Relaxed structures from a DFT study of Rh on Si's site at the Frank partial of interstitial type in Si (Fd-3m)

They can include metastable forms and reference structures, such as a clean host or a free molecule. Learned potentials proposed many of the starting structures, and made any amorphous part.

The defect in the dipole's cell (RhSi623, charge -1), relaxed in r2SCAN:
624
Lattice="20.0514 -20.3168 -0.0005 20.2121 20.3168 -0.0013 0 0 15.3992" pbc="T T T"
Si 25.356 -12.392 0.02
Si 18.648 -9.759 0.023
Si 14.116 -9.169 0.013
Si 20.897 -9.01 0.039
Si 14.135 -6.776 0.047
Si 30.062 4.002 0.011
Si 30.03 6.456 0.007
Si 25.574 6.776 0.04
Si 18.798 9.023 0.036
Si 25.586 9.17 0.004
Si 21.048 9.771 0.016
Si 14.331 12.406 0.017
Si 25.373 -10.048 0.054
Si 27.657 -9.517 0.094
Si 27.655 -7.134 0.104
Si 20.924 -6.659 0.075
Si 29.917 -6.55 0.11
Si 23.202 -5.969 0.089
Si 16.369 -5.899 0.068
Si 29.94 -4.155 0.135
Si 23.25 -3.593 0.124
Si 16.384 -3.518 0.115
Si 25.533 -2.881 0.139
Si 11.799 -2.813 0.122
Si 18.664 -2.737 0.121
Si 21.046 2.75 0.118
Si 27.922 2.797 0.091
Si 23.328 3.526 0.107
Si 16.454 3.605 0.133
Si 23.337 5.907 0.061
Si 16.497 5.981 0.094
Si 9.776 6.563 0.127
Si 18.776 6.671 0.073
Si 12.041 7.146 0.112
Si 12.037 9.529 0.093
Si 14.321 10.061 0.054
Si 25.503 -0.461 0.222
Si 18.716 -0.365 0.183
Si 20.993 0.377 0.177
Si 14.167 2.896 0.163
Si 9.757 4.165 0.175
Si 27.768 0.309 0.308
Si 14.175 0.474 0.276
Si 11.914 -0.295 0.426
Rh 30.916 1.352 1.381
Si 8.296 -1.34 1.477
Si 6.007 -1.138 1.604
Si 33.621 -1.019 1.683
Si 5.943 1.124 1.661
Si 33.213 1.255 1.664
Si 3.831 1.954 1.745
Si 37.778 1.978 1.743
Si 22.079 18.349 1.738
Si 19.718 -19.145 1.758
Si 6.385 -4.773 1.843
Si 8.502 -3.636 1.843
Si 35.748 -1.879 1.756
Si 22.125 16.007 1.838
Si 19.932 19.162 1.758
Si 24.115 -16.063 1.874
Si 17.557 -15.995 1.85
Si 19.752 -15.202 1.863
Si 26.441 -13.252 1.943
Si 13.094 -13.182 1.894
Si 19.755 -12.869 1.904
Si 15.273 -12.218 1.904
Si 21.991 -12.137 1.922
Si 15.28 -9.864 1.935
Si 10.813 -9.579 1.9
Si 10.859 -7.199 1.893
Si 33.315 -4.727 1.899
Si 35.595 -4.197 1.87
Si 6.36 4.739 1.9
Si 33.344 4.821 1.879
Si 28.856 7.186 1.898
Si 22.198 9.029 1.944
Si 28.899 9.571 1.894
Si 24.428 9.883 1.925
Si 17.701 12.161 1.917
Si 24.432 12.241 1.888
Si 19.936 12.888 1.897
Si 26.617 13.217 1.87
Si 13.247 13.265 1.943
Si 19.928 15.22 1.855
Si 28.739 -10.438 2.022
Si 22.02 -9.799 1.96
Si 24.297 -9.164 1.98
Si 17.506 -9.011 1.951
Si 30.996 -7.486 2.022
Si 24.33 -6.794 2.009
Si 17.524 -6.65 1.989
Si 26.615 -6.158 2.028
Si 12.979 -6.032 1.975
Si 19.786 -5.877 2.003
Si 26.685 -3.732 2.05
Si 12.969 -3.594 2.037
Si 19.82 -3.514 2.041
Si 15.229 -2.735 2.047
Si 24.493 2.743 2.035
Si 19.89 3.529 2.039
Si 26.763 3.589 2.017
Si 31.332 3.557 1.969
Si 19.92 5.893 2
Si 26.733 6.028 1.965
Si 13.108 6.21 2.041
Si 22.185 6.666 1.982
Si 15.389 6.829 2.015
Si 8.693 7.499 2.037
Si 15.409 9.193 1.98
Si 17.684 9.824 1.957
Si 10.953 10.45 2.02
Si 28.975 -3.041 2.067
Si 22.11 -2.784 2.052
Si 22.143 -0.408 2.107
Si 24.412 0.347 2.145
Si 17.574 0.422 2.116
Si 17.6 2.799 2.06
Si 10.791 3.157 2.134
Si 13.071 3.802 2.078
Si 29.018 -0.525 2.224
Si 15.306 -0.339 2.173
Si 10.873 0.719 2.426
Si 8.821 -0.068 3.338
Si 31.005 0.25 3.362
Si 34.55 1.932 3.495
Si 5.029 -1.929 3.55
Si 32.516 -1.564 3.648
Si 36.727 1.185 3.633
Si 7.144 1.595 3.581
Si 20.739 -18.343 3.686
Si 2.873 -1.16 3.653
Si 36.821 -1.128 3.662
Si 2.828 1.154 3.669
Si 18.907 18.363 3.68
Si 20.829 -16 3.783
Si 23.046 -15.262 3.801
Si 16.478 -15.226 3.789
Si 16.436 -12.903 3.822
Si 23.079 -12.947 3.843
Si 18.647 -12.095 3.834
Si 11.956 -10.227 3.832
Si 9.709 -6.544 3.808
Si 5.18 -4.219 3.759
Si 9.726 -4.153 3.791
Si 32.244 -3.857 3.826
Si 7.442 3.88 3.821
Si 30.016 4.178 3.823
Si 34.532 4.224 3.785
Si 29.995 6.557 3.824
Si 32.124 7.729 3.817
Si 27.75 10.236 3.82
Si 21.049 12.112 3.824
Si 27.789 12.603 3.798
Si 23.263 12.918 3.809
Si 16.609 12.974 3.834
Si 23.222 15.24 3.768
Si 16.629 15.293 3.786
Si 18.849 16.02 3.774
Si 25.358 -12.388 3.868
Si 25.376 -10.043 3.902
Si 18.655 -9.753 3.872
Si 27.659 -9.51 3.941
Si 14.118 -9.16 3.862
Si 20.904 -9.003 3.888
Si 27.658 -7.124 3.949
Si 14.136 -6.769 3.897
Si 20.933 -6.651 3.923
Si 23.213 -5.959 3.937
Si 16.371 -5.895 3.917
Si 23.338 5.907 3.909
Si 16.497 5.981 3.943
Si 18.777 6.671 3.922
Si 25.575 6.777 3.886
Si 18.799 9.023 3.884
Si 25.588 9.17 3.851
Si 12.037 9.529 3.942
Si 21.048 9.77 3.864
Si 14.322 10.059 3.903
Si 14.333 12.402 3.865
Si 29.916 -6.529 3.951
Si 29.932 -4.122 3.975
Si 23.267 -3.582 3.969
Si 16.386 -3.515 3.965
Si 25.559 -2.868 3.984
Si 11.798 -2.812 3.971
Si 18.665 -2.736 3.97
Si 18.718 -0.364 4.032
Si 20.997 0.377 4.024
Si 21.048 2.749 3.965
Si 27.944 2.829 3.955
Si 14.166 2.896 4.012
Si 23.33 3.526 3.951
Si 16.454 3.605 3.982
Si 9.755 4.165 4.024
Si 9.776 6.563 3.977
Si 12.04 7.146 3.962
Si 25.591 -0.449 4.076
Si 14.173 0.474 4.125
Si 27.887 0.31 4.157
Si 11.911 -0.294 4.276
Si 8.295 -1.339 5.327
Si 31.487 1.42 5.383
Si 6.007 -1.139 5.453
Si 33.759 -1.089 5.546
Si 5.941 1.123 5.51
Si 33.755 1.177 5.499
Si 19.709 -19.143 5.599
Si 35.857 -1.938 5.603
Si 3.83 1.955 5.595
Si 37.766 1.982 5.574
Si 22.074 18.351 5.585
Si 19.924 19.161 5.603
Si 24.115 -16.062 5.723
Si 17.567 -15.994 5.705
Si 19.76 -15.203 5.716
Si 13.093 -13.192 5.736
Si 10.858 -7.191 5.745
Si 6.385 -4.773 5.693
Si 33.333 -4.725 5.744
Si 35.627 -4.237 5.721
Si 8.502 -3.636 5.693
Si 31.217 3.695 5.741
Si 6.36 4.74 5.749
Si 33.332 4.805 5.712
Si 24.433 12.241 5.737
Si 19.938 12.886 5.745
Si 26.617 13.217 5.719
Si 19.93 15.219 5.702
Si 22.125 16.008 5.686
Si 26.442 -13.25 5.792
Si 19.756 -12.871 5.755
Si 15.272 -12.22 5.75
Si 21.99 -12.142 5.772
Si 15.279 -9.865 5.783
Si 22.014 -9.806 5.81
Si 10.811 -9.567 5.754
Si 24.289 -9.177 5.829
Si 17.507 -9.011 5.8
Si 17.525 -6.65 5.837
Si 12.978 -6.027 5.825
Si 19.921 5.893 5.849
Si 26.73 6.04 5.817
Si 22.185 6.666 5.83
Si 28.846 7.214 5.752
Si 22.199 9.029 5.792
Si 15.41 9.192 5.829
Si 28.895 9.594 5.751
Si 17.684 9.825 5.804
Si 24.429 9.883 5.773
Si 17.701 12.163 5.762
Si 13.252 13.266 5.788
Si 28.74 -10.434 5.87
Si 30.998 -7.476 5.865
Si 24.314 -6.812 5.86
Si 26.594 -6.191 5.879
Si 19.788 -5.876 5.851
Si 26.636 -3.783 5.906
Si 12.968 -3.592 5.887
Si 19.824 -3.512 5.888
Si 28.914 -3.136 5.948
Si 22.115 -2.783 5.897
Si 15.229 -2.733 5.897
Si 22.154 -0.407 5.948
Si 24.489 2.747 5.881
Si 17.601 2.799 5.908
Si 19.891 3.529 5.886
Si 26.751 3.604 5.863
Si 13.07 3.801 5.928
Si 13.108 6.209 5.89
Si 15.389 6.828 5.865
Si 8.694 7.501 5.885
Si 10.954 10.457 5.866
Si 15.306 -0.338 6.022
Si 17.574 0.423 5.963
Si 24.432 0.35 5.976
Si 10.79 3.157 5.984
Si 28.85 -0.696 6.205
Si 10.869 0.718 6.277
Si 8.815 -0.068 7.191
Si 30.883 0.078 7.164
Si 5.029 -1.931 7.399
Si 7.135 1.594 7.434
Si 20.731 -18.344 7.534
Si 32.551 -1.58 7.452
Si 2.873 -1.161 7.5
Si 36.848 -1.138 7.53
Si 2.821 1.154 7.517
Si 36.831 1.176 7.527
Si 34.691 1.956 7.455
Si 18.931 18.356 7.543
Si 20.831 -16.002 7.636
Si 16.476 -15.219 7.635
Si 5.182 -4.222 7.61
Si 9.724 -4.15 7.643
Si 34.523 4.244 7.631
Si 23.224 15.24 7.617
Si 16.643 15.276 7.648
Si 18.859 16.013 7.627
Si 23.048 -15.265 7.653
Si 23.078 -12.95 7.694
Si 16.436 -12.899 7.672
Si 25.357 -12.391 7.718
Si 18.648 -12.094 7.684
Si 11.959 -10.228 7.678
Si 18.652 -9.754 7.722
Si 14.118 -9.16 7.711
Si 20.9 -9.006 7.738
Si 14.136 -6.769 7.746
Si 9.706 -6.541 7.66
Si 32.253 -3.867 7.664
Si 7.441 3.879 7.671
Si 29.966 4.179 7.665
Si 29.99 6.564 7.67
Si 25.57 6.781 7.738
Si 32.125 7.726 7.661
Si 18.8 9.023 7.732
Si 25.583 9.175 7.703
Si 21.05 9.77 7.714
Si 27.743 10.246 7.676
Si 21.051 12.112 7.674
Si 14.335 12.402 7.713
Si 27.784 12.61 7.653
Si 23.265 12.917 7.658
Si 16.614 12.962 7.688
Si 25.374 -10.047 7.752
Si 27.658 -9.516 7.792
Si 27.656 -7.133 7.802
Si 20.926 -6.656 7.773
Si 29.92 -6.55 7.809
Si 23.205 -5.968 7.788
Si 16.371 -5.895 7.766
Si 29.939 -4.153 7.842
Si 23.25 -3.591 7.822
Si 16.386 -3.515 7.813
Si 25.536 -2.884 7.841
Si 11.797 -2.812 7.822
Si 18.665 -2.736 7.817
Si 21.046 2.751 7.814
Si 27.906 2.823 7.804
Si 23.327 3.527 7.8
Si 16.454 3.604 7.831
Si 23.335 5.909 7.759
Si 16.498 5.98 7.792
Si 9.775 6.562 7.826
Si 18.777 6.671 7.77
Si 12.039 7.146 7.81
Si 12.036 9.529 7.788
Si 14.322 10.058 7.751
Si 25.534 -0.461 7.942
Si 18.719 -0.363 7.876
Si 20.999 0.377 7.865
Si 14.166 2.896 7.861
Si 9.754 4.164 7.874
Si 14.172 0.474 7.974
Si 11.911 -0.295 8.125
Si 27.798 0.302 8.064
Si 8.289 -1.34 9.178
Si 31.388 1.352 9.153
Si 6.001 -1.139 9.305
Si 33.673 1.154 9.329
Si 33.732 -1.108 9.391
Si 5.928 1.123 9.364
Si 22.088 18.348 9.44
Si 19.744 -19.146 9.474
Si 6.384 -4.775 9.549
Si 8.5 -3.636 9.546
Si 35.842 -1.941 9.451
Si 3.812 1.951 9.452
Si 37.813 1.984 9.467
Si 22.131 16.006 9.538
Si 19.943 19.16 9.462
Si 24.114 -16.067 9.576
Si 17.564 -15.991 9.554
Si 19.757 -15.203 9.566
Si 26.439 -13.254 9.643
Si 13.081 -13.206 9.582
Si 19.755 -12.871 9.606
Si 15.264 -12.229 9.599
Si 21.988 -12.145 9.622
Si 15.273 -9.872 9.633
Si 10.811 -9.575 9.602
Si 17.501 -9.017 9.65
Si 10.856 -7.196 9.595
Si 33.329 -4.73 9.592
Si 35.624 -4.242 9.569
Si 31.194 3.643 9.554
Si 6.358 4.737 9.6
Si 33.308 4.785 9.558
Si 28.845 7.208 9.607
Si 22.198 9.03 9.644
Si 28.891 9.586 9.602
Si 24.428 9.885 9.627
Si 17.705 12.155 9.616
Si 24.432 12.243 9.59
Si 19.94 12.884 9.596
Si 26.618 13.213 9.578
Si 13.251 13.26 9.637
Si 19.936 15.215 9.556
Si 28.739 -10.441 9.721
Si 22.01 -9.809 9.66
Si 24.285 -9.183 9.679
Si 30.999 -7.494 9.719
Si 24.307 -6.82 9.71
Si 17.519 -6.655 9.687
Si 26.587 -6.203 9.73
Si 12.978 -6.031 9.675
Si 19.781 -5.881 9.701
Si 12.968 -3.594 9.736
Si 19.814 -3.517 9.738
Si 22.101 -2.788 9.749
Si 15.229 -2.735 9.746
Si 24.475 2.744 9.735
Si 19.889 3.531 9.736
Si 26.737 3.599 9.723
Si 19.92 5.895 9.7
Si 26.725 6.038 9.668
Si 13.107 6.21 9.739
Si 22.184 6.667 9.682
Si 15.389 6.826 9.713
Si 8.692 7.496 9.736
Si 15.411 9.189 9.677
Si 17.686 9.82 9.656
Si 10.954 10.444 9.717
Si 26.624 -3.796 9.757
Si 28.902 -3.154 9.8
Si 22.127 -0.411 9.8
Si 24.393 0.346 9.84
Si 17.572 0.422 9.809
Si 17.599 2.799 9.758
Si 10.791 3.157 9.834
Si 13.07 3.802 9.777
Si 15.304 -0.339 9.869
Si 28.819 -0.717 10.068
Si 10.872 0.718 10.126
Si 8.819 -0.067 11.037
Si 30.857 0.077 11.005
Si 5.027 -1.928 11.255
Si 32.527 -1.583 11.305
Si 7.141 1.595 11.278
Si 34.616 1.936 11.296
Si 20.724 -18.346 11.419
Si 2.87 -1.16 11.362
Si 36.842 -1.139 11.373
Si 2.816 1.153 11.387
Si 36.776 1.174 11.37
Si 18.926 18.357 11.389
Si 20.826 -16.003 11.488
Si 23.044 -15.267 11.503
Si 16.463 -15.229 11.482
Si 23.075 -12.953 11.545
Si 16.427 -12.907 11.521
Si 18.64 -12.101 11.534
Si 11.956 -10.237 11.527
Si 9.708 -6.546 11.511
Si 5.178 -4.218 11.462
Si 9.726 -4.154 11.493
Si 32.243 -3.873 11.512
Si 7.442 3.879 11.521
Si 29.977 4.143 11.507
Si 34.507 4.23 11.475
Si 29.997 6.535 11.517
Si 32.123 7.715 11.511
Si 27.755 10.225 11.539
Si 21.049 12.112 11.528
Si 27.791 12.596 11.51
Si 23.263 12.918 11.511
Si 16.615 12.961 11.538
Si 23.221 15.241 11.472
Si 16.644 15.275 11.496
Si 18.859 16.014 11.475
Si 25.354 -12.396 11.569
Si 25.37 -10.053 11.602
Si 18.647 -9.76 11.571
Si 27.654 -9.523 11.642
Si 14.116 -9.166 11.561
Si 20.895 -9.012 11.588
Si 14.134 -6.773 11.596
Si 20.92 -6.661 11.623
Si 23.197 -5.975 11.638
Si 16.369 -5.899 11.617
Si 23.335 5.909 11.611
Si 16.497 5.981 11.643
Si 18.776 6.671 11.623
Si 25.573 6.78 11.592
Si 18.798 9.024 11.586
Si 25.586 9.172 11.555
Si 12.037 9.526 11.641
Si 21.048 9.77 11.566
Si 14.323 10.053 11.599
Si 14.338 12.395 11.559
Si 27.65 -7.143 11.653
Si 29.916 -6.564 11.656
Si 29.93 -4.173 11.689
Si 23.24 -3.599 11.671
Si 16.383 -3.518 11.664
Si 25.524 -2.898 11.692
Si 11.799 -2.814 11.672
Si 18.662 -2.738 11.669
Si 18.708 -0.365 11.727
Si 20.981 0.378 11.717
Si 21.04 2.751 11.665
Si 27.9 2.807 11.655
Si 14.167 2.896 11.711
Si 23.321 3.529 11.655
Si 16.455 3.605 11.682
Si 9.755 4.164 11.724
Si 9.775 6.561 11.676
Si 12.04 7.144 11.661
Si 25.508 -0.475 11.79
Si 14.175 0.474 11.824
Si 27.763 0.277 11.916
Si 11.913 -0.295 11.975
Si 8.297 -1.339 13.026
Si 31.327 1.286 13.034
Si 6.01 -1.138 13.155
Si 33.732 -1.113 13.234
Si 5.947 1.124 13.212
Si 33.622 1.15 13.201
Si 19.677 -19.144 13.337
Si 35.842 -1.939 13.296
Si 3.837 1.954 13.3
Si 37.722 1.975 13.34
Si 22.069 18.353 13.295
Si 19.918 19.161 13.32
Si 24.115 -16.063 13.425
Si 17.549 -15.999 13.403
Si 19.746 -15.21 13.415
Si 13.078 -13.218 13.432
Si 15.259 -12.235 13.449
Si 10.858 -7.203 13.446
Si 6.385 -4.772 13.395
Si 33.335 -4.744 13.428
Si 35.624 -4.239 13.414
Si 8.502 -3.635 13.394
Si 31.204 3.591 13.396
Si 6.36 4.739 13.45
Si 33.302 4.772 13.407
Si 24.432 12.241 13.439
Si 19.936 12.887 13.449
Si 26.616 13.218 13.423
Si 19.927 15.22 13.41
Si 22.122 16.01 13.391
Si 26.441 -13.252 13.493
Si 19.746 -12.878 13.455
Si 21.981 -12.151 13.472
Si 15.272 -9.877 13.483
Si 22.004 -9.817 13.51
Si 10.812 -9.585 13.454
Si 24.277 -9.193 13.53
Si 17.5 -9.019 13.5
Si 17.519 -6.657 13.538
Si 12.978 -6.034 13.525
Si 26.731 6.031 13.519
Si 22.184 6.666 13.533
Si 28.877 7.151 13.481
Si 22.197 9.029 13.494
Si 15.409 9.193 13.53
Si 28.906 9.548 13.466
Si 17.684 9.826 13.509
Si 24.428 9.883 13.476
Si 17.7 12.164 13.472
Si 13.254 13.252 13.48
Si 28.739 -10.438 13.572
Si 31 -7.49 13.572
Si 24.296 -6.833 13.56
Si 26.571 -6.222 13.581
Si 19.782 -5.882 13.552
Si 26.6 -3.826 13.607
Si 12.967 -3.596 13.587
Si 19.815 -3.518 13.59
Si 28.866 -3.196 13.634
Si 22.103 -2.787 13.602
Si 15.228 -2.736 13.597
Si 22.116 -0.409 13.646
Si 24.477 2.744 13.583
Si 17.599 2.799 13.61
Si 19.889 3.529 13.589
Si 26.742 3.6 13.571
Si 13.071 3.802 13.627
Si 19.92 5.893 13.55
Si 13.108 6.21 13.59
Si 15.389 6.829 13.565
Si 8.693 7.498 13.586
Si 10.954 10.447 13.569
Si 15.306 -0.34 13.722
Si 24.376 0.348 13.684
Si 17.573 0.422 13.665
Si 10.792 3.157 13.684
Si 28.795 -0.782 13.863
Si 10.875 0.718 13.976
Si 8.823 -0.069 14.889
Si 30.788 -0.075 14.851
Si 5.03 -1.929 15.1
Si 32.523 -1.631 15.125
Si 7.148 1.595 15.131
Si 20.738 -18.344 15.241
Si 2.875 -1.159 15.204
Si 36.803 -1.134 15.239
Si 2.827 1.154 15.22
Si 34.473 1.927 15.22
Si 18.896 18.365 15.249
Si 20.827 -16.002 15.334
Si 16.457 -15.233 15.331
Si 5.179 -4.219 15.309
Si 9.726 -4.153 15.341
Si 32.258 -3.905 15.346
Si 36.668 1.177 15.259
Si 34.498 4.23 15.329
Si 27.788 12.602 15.35
Si 23.222 15.241 15.318
Si 18.845 16.021 15.329
Si 23.044 -15.264 15.352
Si 16.424 -12.91 15.371
Si 23.076 -12.95 15.394
Si 18.637 -12.101 15.384
Si 11.956 -10.248 15.379
Si 9.708 -6.545 15.358
Si 7.444 3.88 15.371
Si 32.125 7.699 15.367
Si 27.748 10.235 15.374
Si 21.049 12.112 15.376
Si 23.263 12.918 15.359
Si 16.607 12.976 15.394
Si 16.625 15.294 15.357
